Relaxed structures from a DFT study of these cases:
- an O vacancy with added H near the interface of amorphous HfO2 on amorphous InGa3Zn2O8
- an O vacancy near the interface of amorphous HfO2 on amorphous InGa3Zn2O8

They can include metastable forms and reference structures, such as a clean host or a free molecule. Learned potentials proposed many of the starting structures, and made any amorphous part.

A periodic cell (Ga30HHf40In10O159Zn20, charge +3), relaxed in HSE06:
260
Lattice="11 0 0 0 11 0 0 0 25.96" pbc="T T T"
O 6.295 8.528 0.178
O 0.376 1.375 0.328
H 5.802 2.977 0.427
O 0.621 7.79 0.563
Ga 1.716 9.244 0.602
Zn 3.78 1.848 0.71
O 4.45 5.826 0.73
O 4.484 10.9 0.73
O 3.4 8.442 0.961
O 7.823 10.997 0.953
In 9.799 2.73 1.101
O 9.832 6.154 1.094
O 5.499 2.699 1.356
Zn 6.252 0.864 1.477
O 7.052 5.672 1.564
O 1.713 5.505 1.653
Zn 6.877 7.649 1.834
In 9.56 10.066 1.863
O 0.85 10.245 1.913
Zn 5.471 4.651 2.106
Ga 0.308 6.688 2.192
Ga 4.379 9.663 2.168
Ga 0.908 1.206 2.272
O 2.738 1.849 2.262
O 8.58 8.314 2.395
O 0.466 3.129 2.51
O 8.581 3.623 2.508
Ga 8.71 5.481 2.523
In 3.287 6.75 2.517
O 9.896 1.022 2.559
Zn 2.424 3.735 2.792
O 5.128 7.992 2.909
O 5.58 0.035 3.108
O 1.483 7.787 3.084
O 4.021 4.832 3.37
O 3.168 10.009 3.486
O 10.394 5.762 3.562
Zn 3.692 0.87 3.74
Ga 1.309 9.551 3.762
Ga 0.073 4.13 4.027
O 10.239 9.623 4.048
Zn 8.089 2.799 4.149
O 7.934 6.147 4.135
O 1.135 0.677 4.194
In 8.886 8.014 4.479
Ga 6.627 10.672 4.536
In 10.09 0.655 4.689
O 1.771 4.269 4.689
Ga 5.347 7.875 4.765
O 6.948 8.918 4.811
O 6.544 3.577 4.937
O 3.35 6.875 4.863
O 8.004 0.914 4.985
O 9.996 3.017 5.068
Ga 3.366 5.036 5.214
O 3.616 1.953 5.262
Ga 7.104 5.21 5.484
O 1.505 9.215 5.609
O 5.774 6.407 5.735
O 5.809 0.255 6.057
In 1.891 1.221 6.111
Zn 5.059 2.861 6.109
Ga 2.685 7.989 6.16
O 9.623 7.856 6.415
O 4.488 8.658 6.365
O 10.802 0.284 6.656
O 4.054 4.481 6.828
Zn 10.95 9.22 6.751
Ga 7.397 1.027 6.875
Ga 10.356 3.376 6.87
O 7.913 5.139 7.162
Ga 4.701 10.323 7.17
O 0.985 2.647 7.311
O 10.486 5.121 7.319
Zn 5.623 7.198 7.448
O 2.989 10.954 7.409
O 6.291 2.334 7.555
O 9.035 2.259 7.605
Ga 9.072 6.57 7.606
O 2 7.382 7.739
O 8.296 10.688 7.814
Ga 9.887 0.582 8.27
Zn 0.873 5.865 8.325
O 7.372 7.576 8.259
O 5.775 10.342 8.633
In 7.654 3.613 8.656
O 0.366 9.765 8.688
Ga 4.181 4.648 8.772
O 4.518 6.618 8.911
Ga 7.436 9.347 8.889
Ga 2.159 10.293 8.927
Zn 1.738 2.645 9.017
O 3.736 2.858 9.141
Zn 5.428 1.581 9.192
O 10.164 6.879 9.205
Ga 2.829 7.354 9.466
O 6 4.616 9.563
O 2.345 5.428 9.606
O 3.441 9.144 9.569
O 1.913 0.76 9.953
Ga 10.703 8.65 10.041
O 9.881 0.978 10.068
O 7.16 2.043 10.074
O 8.939 9.288 10.149
In 6.31 6.614 10.222
O 8.859 4.156 10.404
O 6.424 8.804 10.51
O 1.322 7.806 10.614
Ga 4.859 9.872 10.646
Ga 9.543 5.86 10.686
O 4.801 0.692 10.753
O 1.109 3.115 10.762
Ga 8.279 0.941 11.026
Zn 0.472 0.431 11.151
In 3.281 1.97 11.193
O 8.135 6.835 11.21
Ga 1.841 4.766 11.403
Zn 7.231 3.487 11.513
O 3.541 3.986 11.689
O 10.977 5.31 11.683
Ga 7.954 8.795 11.706
O 5.048 6.66 11.872
O 0.097 9.591 11.877
In 10.264 3.153 12.017
O 7.726 10.682 12.233
O 4.506 9.356 12.358
O 8.338 2.126 12.499
Ga 4.714 5.037 12.527
Ga 1.147 8.034 12.498
O 10.945 1.294 12.816
O 2.136 6.318 12.826
O 2.766 0.916 12.896
O 6.287 4.192 12.946
Zn 5.691 8.057 13.148
O 1.303 3.715 13.307
O 10.611 7.385 13.403
O 7.592 8.247 13.4
Zn 10.392 10.413 13.48
Zn 3.441 10.216 13.583
O 9.747 4.207 13.815
Hf 0.31 5.514 13.861
Hf 7.47 0.823 14.085
Hf 1.524 1.92 14.068
O 2.114 8.615 14.069
O 4.374 5.232 14.391
Zn 8.946 7.409 14.487
O 5.783 2.079 14.685
Hf 3.234 6.917 14.676
O 8.967 10.688 14.765
Hf 5.899 4.073 14.986
O 4.974 7.933 14.958
O 0.597 10.863 15.069
O 6.151 10.64 15.22
O 8.504 2.139 15.367
O 3.022 2.393 15.434
O 1.753 5.646 15.364
O 3.353 10.56 15.502
O 7.493 5.078 15.609
O 10.197 5.931 15.632
O 0.342 2.3 15.714
Hf 9.293 4.046 15.82
Hf 4.63 1.001 16.017
Hf 9.985 0.862 16.127
O 8.059 7.873 16.15
Hf 1.638 9.486 16.124
Hf 6.272 8.862 16.331
O 2.781 7.69 16.567
O 0.079 8.127 16.713
O 5.542 4.078 17.007
Hf 1.907 3.054 17.064
O 0.074 4.151 17.104
Hf 0.788 6.227 17.056
O 5.985 1.237 17.52
O 5.633 7.2 17.53
O 10.226 10.4 17.518
O 8.589 4.269 17.741
Hf 7.035 5.64 17.749
Hf 9.237 8.53 17.701
O 3.578 1.943 17.808
O 7.575 9.736 17.801
O 9.609 1.819 17.936
O 5.044 9.704 17.867
O 2.208 10.117 17.9
O 2.294 4.84 17.998
Hf 3.844 8.05 18.343
O 1.153 1.872 18.513
O 8.428 6.873 18.65
Hf 5.367 2.906 18.659
Hf 10.211 3.624 18.913
O 10.915 5.787 18.945
O 1.802 7.488 18.912
Hf 6.438 10.957 19.064
Hf 2.673 0.603 19.211
Hf 10.109 0.373 19.302
O 6.351 4.731 19.458
O 3.968 6.399 19.566
O 10.236 8.574 19.608
O 6.955 2.121 19.679
O 4.65 0.952 19.904
Hf 1.889 5.606 19.89
O 3.371 9.334 20.041
O 8.331 10.801 20.007
O 0.881 10.808 20.17
O 4.293 3.534 20.295
O 9.043 4.562 20.28
Hf 1.216 8.796 20.339
O 0.851 3.919 20.388
Hf 9.611 6.556 20.418
O 10.013 2.053 20.476
O 6.12 9.873 20.931
Hf 7.562 3.465 21.047
O 2.445 1.656 21.118
Hf 4.782 5.427 21.116
O 0.552 6.934 21.226
O 8.038 7.677 21.184
Hf 0.648 2.311 21.581
Hf 8.06 9.56 21.622
Hf 4.372 1.985 21.72
O 2.774 5.772 21.748
Hf 4.412 9.125 21.848
O 5.361 7.29 21.926
O 6.624 4.989 22.018
O 9.961 10.012 22.099
O 2.317 8.644 22.164
O 6.363 2.129 22.311
O 9.265 5.886 22.445
O 4.147 0.087 22.619
O 8.67 3.131 22.79
O 4.184 3.811 22.789
Hf 7.332 6.685 22.916
Hf 1.642 6.988 23.037
O 0.503 3.524 23.182
O 0.61 1.012 23.343
O 7.551 8.755 23.494
O 0.127 8.366 23.849
Hf 9.773 4.442 23.904
Hf 10.578 10.359 23.886
O 4.476 8.919 24.002
O 8.655 0.383 24.071
Hf 7.365 2.051 24.052
O 0.356 5.963 24.446
O 5.827 6.136 24.414
O 3.099 6.452 24.413
Hf 4.322 4.591 24.547
Hf 3.912 10.777 24.621
O 6.099 0.462 24.682
O 8.499 6.107 24.711
O 3.219 1.675 24.804
Hf 1.27 2.318 24.795
O 5.972 3.462 25.002
O 1.981 10.178 25.03
Hf 7.417 10.01 25.183
O 8.544 3.282 25.336
Hf 10.052 7.407 25.333
O 2.595 3.928 25.403
Hf 4.661 7.475 25.441
O 10.984 3.831 25.641
O 9.472 9.38 25.605
Zn 7.234 4.954 25.718
Ga 1.318 5.156 25.866

A periodic cell (Ga30HHf40In10O159Zn20, charge +3), relaxed in HSE06:
260
Lattice="11 0 0 0 11 0 0 0 25.96" pbc="T T T"
O 6.312 8.522 0.183
O 0.361 1.357 0.335
H 5.83 3.028 0.575
O 4.397 5.871 0.624
O 0.619 7.788 0.573
Ga 1.719 9.241 0.591
Zn 3.831 1.868 0.725
O 4.494 10.915 0.736
O 7.853 0.006 0.938
O 3.416 8.472 0.926
In 9.771 2.692 1.104
O 9.856 6.149 1.107
Zn 6.272 0.831 1.474
O 5.558 2.673 1.481
O 1.716 5.467 1.663
O 7.007 5.606 1.665
Zn 6.858 7.598 1.835
In 9.565 10.046 1.853
O 0.863 10.235 1.92
Ga 0.35 6.689 2.209
Ga 4.38 9.651 2.156
Ga 0.914 1.2 2.271
O 2.745 1.85 2.253
In 3.377 6.673 2.4
O 8.56 8.305 2.391
O 0.459 3.111 2.507
O 8.578 3.618 2.519
Ga 8.744 5.486 2.518
O 9.889 1.002 2.577
Zn 5.834 4.33 2.708
Zn 2.445 3.728 2.783
O 5.126 7.981 2.897
O 5.591 0.019 3.108
O 1.573 7.761 3.057
O 4.061 4.814 3.382
O 3.189 10.007 3.492
O 10.424 5.759 3.566
Zn 3.705 0.865 3.719
Ga 1.348 9.513 3.744
Ga 0.091 4.121 4.019
O 10.257 9.591 4.036
O 7.978 6.146 4.14
O 1.147 0.676 4.192
Zn 8.158 2.768 4.171
In 8.876 8.024 4.478
Ga 6.626 10.657 4.538
In 10.108 0.61 4.689
O 6.492 3.669 4.674
O 1.787 4.255 4.682
Ga 5.308 7.862 4.757
O 6.931 8.903 4.821
O 3.38 6.881 4.876
O 8.012 0.911 4.992
O 10.002 3.025 5.074
O 3.634 1.953 5.238
Ga 3.369 5.046 5.199
Ga 7.125 5.223 5.465
O 1.51 9.198 5.598
O 5.795 6.406 5.727
O 5.813 0.254 6.056
In 1.907 1.224 6.095
Zn 5.051 2.868 6.091
Ga 2.69 7.979 6.167
O 9.629 7.849 6.413
O 4.492 8.653 6.382
O 10.817 0.273 6.653
O 4.078 4.482 6.809
Zn 10.965 9.203 6.751
Ga 7.403 1 6.884
Ga 10.371 3.369 6.877
O 7.928 5.104 7.121
Ga 4.706 10.319 7.172
O 1.006 2.647 7.301
O 10.485 5.111 7.345
Zn 5.631 7.197 7.439
O 2.995 10.958 7.403
O 6.323 2.37 7.485
O 9.054 2.246 7.609
Ga 9.079 6.56 7.599
O 1.995 7.386 7.746
O 8.317 10.668 7.803
Ga 9.906 0.565 8.27
Zn 0.872 5.868 8.346
O 7.385 7.558 8.251
O 5.801 10.368 8.619
In 7.676 3.608 8.652
O 0.369 9.768 8.687
Ga 4.192 4.649 8.76
O 4.523 6.616 8.901
Ga 7.446 9.335 8.883
Ga 2.167 10.294 8.922
Zn 1.749 2.642 9.013
O 3.753 2.856 9.12
Zn 5.428 1.598 9.166
O 10.167 6.882 9.207
O 6.014 4.615 9.542
Ga 2.838 7.356 9.466
O 2.356 5.427 9.605
O 3.457 9.148 9.557
O 1.917 0.76 9.948
O 7.16 2.038 10.045
Ga 10.709 8.653 10.045
O 9.883 0.971 10.066
O 8.94 9.285 10.145
In 6.31 6.608 10.222
O 8.858 4.157 10.399
O 6.423 8.8 10.491
O 1.334 7.811 10.61
Ga 4.867 9.879 10.647
O 4.804 0.698 10.733
Ga 9.543 5.86 10.687
O 1.119 3.114 10.755
Ga 8.276 0.939 11.015
Zn 0.478 0.433 11.15
In 3.285 1.968 11.194
O 8.133 6.834 11.204
Ga 1.847 4.763 11.407
Zn 7.23 3.487 11.508
O 3.55 3.984 11.679
O 10.977 5.304 11.677
Ga 7.95 8.797 11.7
O 5.047 6.661 11.867
O 0.099 9.59 11.87
In 10.267 3.15 12.019
O 7.709 10.684 12.22
O 4.523 9.366 12.358
O 8.336 2.126 12.483
Ga 4.712 5.038 12.529
Ga 1.153 8.031 12.496
O 10.948 1.294 12.813
O 2.137 6.312 12.821
O 2.767 0.912 12.893
O 6.282 4.187 12.942
Zn 5.694 8.054 13.153
O 1.305 3.713 13.302
O 10.613 7.384 13.393
O 7.597 8.246 13.391
Zn 10.397 10.411 13.478
Zn 3.447 10.213 13.586
O 9.748 4.205 13.812
Hf 0.307 5.514 13.858
Hf 7.462 0.821 14.083
Hf 1.528 1.918 14.07
O 2.12 8.615 14.059
O 4.37 5.235 14.389
Zn 8.948 7.414 14.492
O 5.778 2.077 14.685
Hf 3.232 6.922 14.682
O 8.966 10.693 14.754
Hf 5.891 4.072 14.991
O 4.973 7.935 14.957
O 0.595 10.863 15.065
O 6.151 10.642 15.225
O 8.498 2.142 15.359
O 3.021 2.398 15.435
O 1.744 5.655 15.363
O 3.352 10.563 15.501
O 7.483 5.079 15.608
O 10.184 5.938 15.622
O 0.345 2.297 15.714
Hf 9.281 4.052 15.819
Hf 4.624 1.007 16.024
Hf 9.979 0.866 16.123
O 8.053 7.891 16.146
Hf 1.636 9.493 16.132
Hf 6.262 8.867 16.345
O 2.78 7.7 16.57
O 0.071 8.134 16.711
O 5.53 4.07 17.006
Hf 1.899 3.061 17.066
O 0.062 4.156 17.096
Hf 0.774 6.232 17.055
O 5.974 1.238 17.53
O 5.622 7.197 17.533
O 10.21 10.406 17.515
O 8.581 4.272 17.739
Hf 9.226 8.536 17.705
O 3.566 1.949 17.812
Hf 7.022 5.635 17.761
O 7.562 9.736 17.816
O 9.602 1.825 17.93
O 5.032 9.702 17.878
O 2.188 10.15 17.894
O 2.281 4.848 17.994
Hf 3.838 8.045 18.356
O 1.141 1.893 18.523
O 8.414 6.875 18.649
Hf 5.356 2.909 18.672
Hf 10.201 3.63 18.913
O 10.898 5.794 18.937
O 1.792 7.499 18.911
Hf 6.426 10.965 19.081
Hf 2.662 0.618 19.224
Hf 10.098 0.382 19.301
O 6.349 4.719 19.454
O 3.955 6.4 19.582
O 10.222 8.582 19.606
O 6.944 2.118 19.69
O 4.636 0.97 19.918
Hf 1.873 5.615 19.888
O 3.353 9.351 20.037
O 8.324 10.806 20.016
O 0.867 10.818 20.172
O 4.283 3.549 20.307
O 9.033 4.567 20.286
Hf 1.201 8.805 20.342
O 0.83 3.932 20.391
Hf 9.596 6.559 20.421
O 9.995 2.061 20.476
O 6.113 9.886 20.945
O 2.425 1.681 21.125
Hf 7.55 3.469 21.055
Hf 4.751 5.436 21.159
O 0.533 6.941 21.218
O 8.029 7.681 21.186
Hf 0.626 2.327 21.589
Hf 8.058 9.562 21.629
Hf 4.349 2.023 21.743
O 2.74 5.763 21.742
Hf 4.397 9.144 21.85
O 5.34 7.306 21.934
O 6.617 5.001 22.011
O 9.962 10.002 22.1
O 2.302 8.645 22.16
O 6.341 2.149 22.328
O 9.254 5.892 22.466
O 4.12 0.118 22.623
O 8.647 3.136 22.806
O 4.189 3.852 22.817
Hf 7.33 6.682 22.929
Hf 1.626 6.986 23.038
O 0.478 3.524 23.197
O 0.602 1.013 23.346
O 7.562 8.749 23.502
Hf 9.741 4.436 23.928
O 0.117 8.361 23.859
Hf 10.572 10.358 23.888
O 4.488 8.963 23.98
O 8.641 0.383 24.062
Hf 7.336 2.058 24.075
O 3.119 6.494 24.339
O 5.848 6.137 24.411
O 0.344 5.957 24.464
Hf 4.306 4.617 24.613
Hf 3.903 10.797 24.623
O 6.091 0.461 24.69
O 3.216 1.695 24.834
Hf 1.257 2.312 24.803
O 8.484 6.09 24.75
O 1.969 10.191 25.025
O 5.929 3.451 25.077
Hf 7.416 10.008 25.179
Hf 10.045 7.402 25.339
O 8.511 3.27 25.358
O 2.551 3.944 25.392
Hf 4.669 7.499 25.402
O 9.475 9.38 25.61
O 10.945 3.806 25.653
Zn 7.16 4.973 25.781
Ga 1.258 5.13 25.892

A periodic cell (Ga30Hf40In10O160Zn20), relaxed in r2SCAN:
260
Lattice="11 0 0 0 11 0 0 0 25.96" pbc="T T T"
O 6.214 8.519 0.198
O 0.436 1.396 0.287
O 4.856 3.355 0.633
O 4.371 5.929 0.612
O 0.524 7.781 0.571
Ga 1.696 9.197 0.567
O 7.889 0.224 0.727
Zn 3.83 1.811 0.68
O 4.538 10.95 0.675
O 3.409 8.519 0.973
In 9.855 2.709 1.083
O 9.735 6.187 1.15
Zn 6.339 0.901 1.555
O 1.709 5.511 1.588
O 6.97 5.485 1.622
Zn 6.783 7.49 1.805
In 9.488 10.059 1.846
O 0.906 10.229 1.901
Ga 4.47 9.633 2.142
Ga 0.963 1.173 2.22
O 2.745 1.854 2.223
Ga 0.323 6.681 2.198
Zn 5.523 4.115 2.27
In 3.34 6.671 2.449
O 8.433 8.329 2.374
O 9.923 0.995 2.49
O 0.483 3.104 2.494
O 8.61 3.549 2.543
Ga 8.681 5.408 2.561
Zn 2.413 3.754 2.681
O 6.045 10.413 2.83
O 5.769 2.147 2.872
O 5.103 7.826 2.934
O 1.553 7.806 3.059
O 4.031 4.779 3.367
O 3.354 10.198 3.488
Zn 4.04 1.152 3.593
O 10.412 5.74 3.565
Ga 1.488 9.618 3.707
Zn 7.488 2.558 3.77
Ga 0.067 4.08 4.015
O 10.162 9.633 4.034
O 1.133 0.618 4.149
O 7.94 6.105 4.162
In 8.882 7.995 4.448
Ga 6.67 10.46 4.498
In 10.066 0.73 4.621
O 1.769 4.235 4.67
Ga 5.33 7.717 4.773
O 7.969 0.827 4.91
O 3.356 6.812 4.893
O 6.938 8.739 5.027
O 10.108 2.934 5.086
O 3.646 1.995 5.248
O 6.633 3.505 5.184
Ga 3.368 4.959 5.199
Ga 7.183 5.164 5.539
O 1.563 9.217 5.565
O 5.757 6.266 5.789
O 5.784 0.205 5.937
In 1.925 1.195 6.016
Zn 5.044 2.868 6.169
Ga 2.679 7.939 6.16
O 9.681 7.827 6.399
O 4.484 8.588 6.395
O 10.795 0.266 6.611
Zn 10.944 9.259 6.632
Ga 7.384 1.01 6.755
Ga 10.425 3.336 6.848
O 3.979 4.439 6.883
Ga 4.71 10.293 7.096
O 7.963 5.155 7.234
O 1.039 2.579 7.32
O 10.545 5.085 7.322
Zn 5.654 7.2 7.436
O 3.014 10.953 7.386
O 6.285 2.248 7.575
O 9.064 2.25 7.587
Ga 9.142 6.564 7.605
O 2.004 7.369 7.762
O 8.285 10.694 7.78
Ga 9.895 0.577 8.227
Zn 0.939 5.802 8.311
O 7.392 7.58 8.272
In 7.681 3.558 8.631
O 5.762 10.337 8.593
O 0.389 9.757 8.651
Ga 4.202 4.62 8.789
O 4.549 6.601 8.915
Ga 7.441 9.364 8.866
Ga 2.182 10.275 8.89
Zn 1.788 2.594 9.009
Zn 5.469 1.461 9.178
O 3.782 2.816 9.18
O 10.212 6.87 9.2
Ga 2.858 7.34 9.475
O 6.035 4.576 9.584
O 2.381 5.412 9.628
O 3.461 9.132 9.582
O 1.974 0.724 9.964
O 9.914 0.966 10.046
Ga 10.736 8.645 10.007
O 7.191 1.999 10.068
O 8.969 9.285 10.135
In 6.355 6.608 10.187
O 8.891 4.136 10.407
O 6.453 8.821 10.51
O 1.346 7.809 10.622
O 1.137 3.089 10.748
Ga 9.579 5.848 10.669
Ga 4.866 9.84 10.672
O 4.872 0.661 10.806
Ga 8.321 0.909 11.027
Zn 0.507 0.437 11.133
In 3.337 1.957 11.202
O 8.172 6.824 11.207
Ga 1.859 4.733 11.415
Zn 7.204 3.456 11.468
O 3.572 3.991 11.707
O 0.02 5.324 11.669
Ga 7.996 8.769 11.704
O 5.083 6.698 11.848
O 0.132 9.615 11.886
In 10.257 3.159 11.991
O 7.778 10.649 12.247
O 4.519 9.339 12.394
O 8.329 2.114 12.496
Ga 4.735 5.081 12.515
Ga 1.179 8.061 12.506
O 10.948 1.3 12.792
O 2.781 0.915 12.914
O 6.311 4.217 12.899
O 2.172 6.347 12.855
Zn 5.726 8.052 13.183
O 1.324 3.737 13.284
O 10.627 7.409 13.392
O 7.63 8.214 13.404
Zn 10.409 10.419 13.479
Zn 3.473 10.225 13.621
O 9.759 4.246 13.779
Hf 0.331 5.547 13.858
Hf 7.477 0.805 14.086
Hf 1.517 1.934 14.064
O 2.133 8.645 14.095
O 4.416 5.276 14.384
Zn 8.944 7.365 14.534
O 5.789 2.076 14.623
Hf 3.245 6.942 14.716
O 9.001 10.686 14.769
Hf 5.943 4.08 14.949
O 4.983 7.967 14.983
O 0.65 10.948 15.069
O 6.173 10.638 15.244
O 8.483 2.147 15.352
O 3.006 2.431 15.409
O 1.768 5.646 15.394
O 3.405 10.578 15.531
O 7.533 5.08 15.56
O 10.193 5.973 15.609
O 0.264 2.417 15.65
Hf 9.365 4.034 15.802
Hf 4.635 1.074 16.006
Hf 9.995 0.903 16.118
O 8.001 7.871 16.176
Hf 1.648 9.548 16.168
Hf 6.229 8.887 16.415
O 2.779 7.723 16.616
O 0.077 8.18 16.68
O 5.523 4.014 16.927
Hf 1.938 3.197 17.039
O 0.107 4.233 17.095
Hf 0.804 6.301 17.097
O 5.937 1.193 17.529
O 5.582 7.134 17.547
O 10.239 10.436 17.487
O 8.656 4.308 17.688
Hf 7.074 5.642 17.7
Hf 9.224 8.572 17.696
O 3.575 2.052 17.794
O 7.589 9.795 17.84
O 9.611 1.844 17.915
O 2.166 10.291 17.886
O 2.301 4.947 18.04
O 5.052 9.62 17.991
Hf 3.849 7.964 18.449
O 1.161 2.053 18.479
Hf 5.388 2.924 18.668
O 8.387 6.917 18.661
Hf 10.244 3.665 18.91
O 10.881 5.858 18.939
O 1.77 7.559 18.939
Hf 2.66 0.749 19.206
Hf 6.426 10.985 19.169
Hf 10.046 0.371 19.3
O 6.486 4.633 19.297
O 10.219 8.67 19.531
O 6.996 2.085 19.617
O 3.885 6.352 19.74
O 4.628 1.011 19.903
Hf 1.817 5.696 19.978
O 3.324 9.345 20.047
O 8.32 10.83 20.121
O 0.859 10.936 20.144
O 9.05 4.6 20.261
O 9.998 2.082 20.424
O 4.418 3.61 20.376
O 0.826 3.981 20.402
Hf 9.524 6.619 20.444
Hf 1.145 8.909 20.376
Hf 7.529 3.502 20.985
O 6.133 9.955 21.046
O 2.43 1.784 21.082
O 0.451 7.022 21.213
O 8.061 7.825 21.264
Hf 4.6 5.434 21.455
Hf 0.602 2.324 21.579
Hf 4.335 2.093 21.826
Hf 4.38 9.201 21.836
Hf 8.106 9.718 21.847
O 6.584 5.032 21.912
O 2.608 5.815 21.924
O 5.303 7.363 21.893
O 10.145 9.899 22.003
O 6.364 2.098 22.192
O 2.201 8.756 22.184
O 9.169 5.903 22.446
O 4.06 0.153 22.596
O 8.679 3.118 22.701
O 4.192 3.834 22.91
Hf 7.273 6.685 22.926
O 0.44 3.573 23.135
Hf 1.474 7.131 23.101
O 0.565 1.06 23.312
O 7.537 8.648 23.614
O 8.572 0.108 23.695
Hf 7.382 2.002 23.927
Hf 9.736 4.435 23.916
O 10.997 8.393 23.911
O 4.423 8.977 23.937
Hf 10.595 10.366 23.863
O 5.57 6.157 24.238
O 0.143 6.017 24.383
O 6.075 0.431 24.527
O 6.34 3.565 24.583
Hf 3.847 10.82 24.606
O 3.161 1.703 24.726
O 2.649 6.795 24.708
Hf 1.257 2.45 24.768
O 8.364 6.022 24.762
Hf 4.527 4.417 24.933
O 1.91 10.155 24.985
O 2.52 4.052 25.158
Hf 7.308 9.986 25.203
O 8.683 3.095 25.289
Hf 9.885 7.392 25.386
Hf 4.551 7.502 25.36
O 0.012 3.949 25.65
O 9.401 9.41 25.638
Ga 1.434 5.406 25.701
Zn 7.357 4.669 25.867
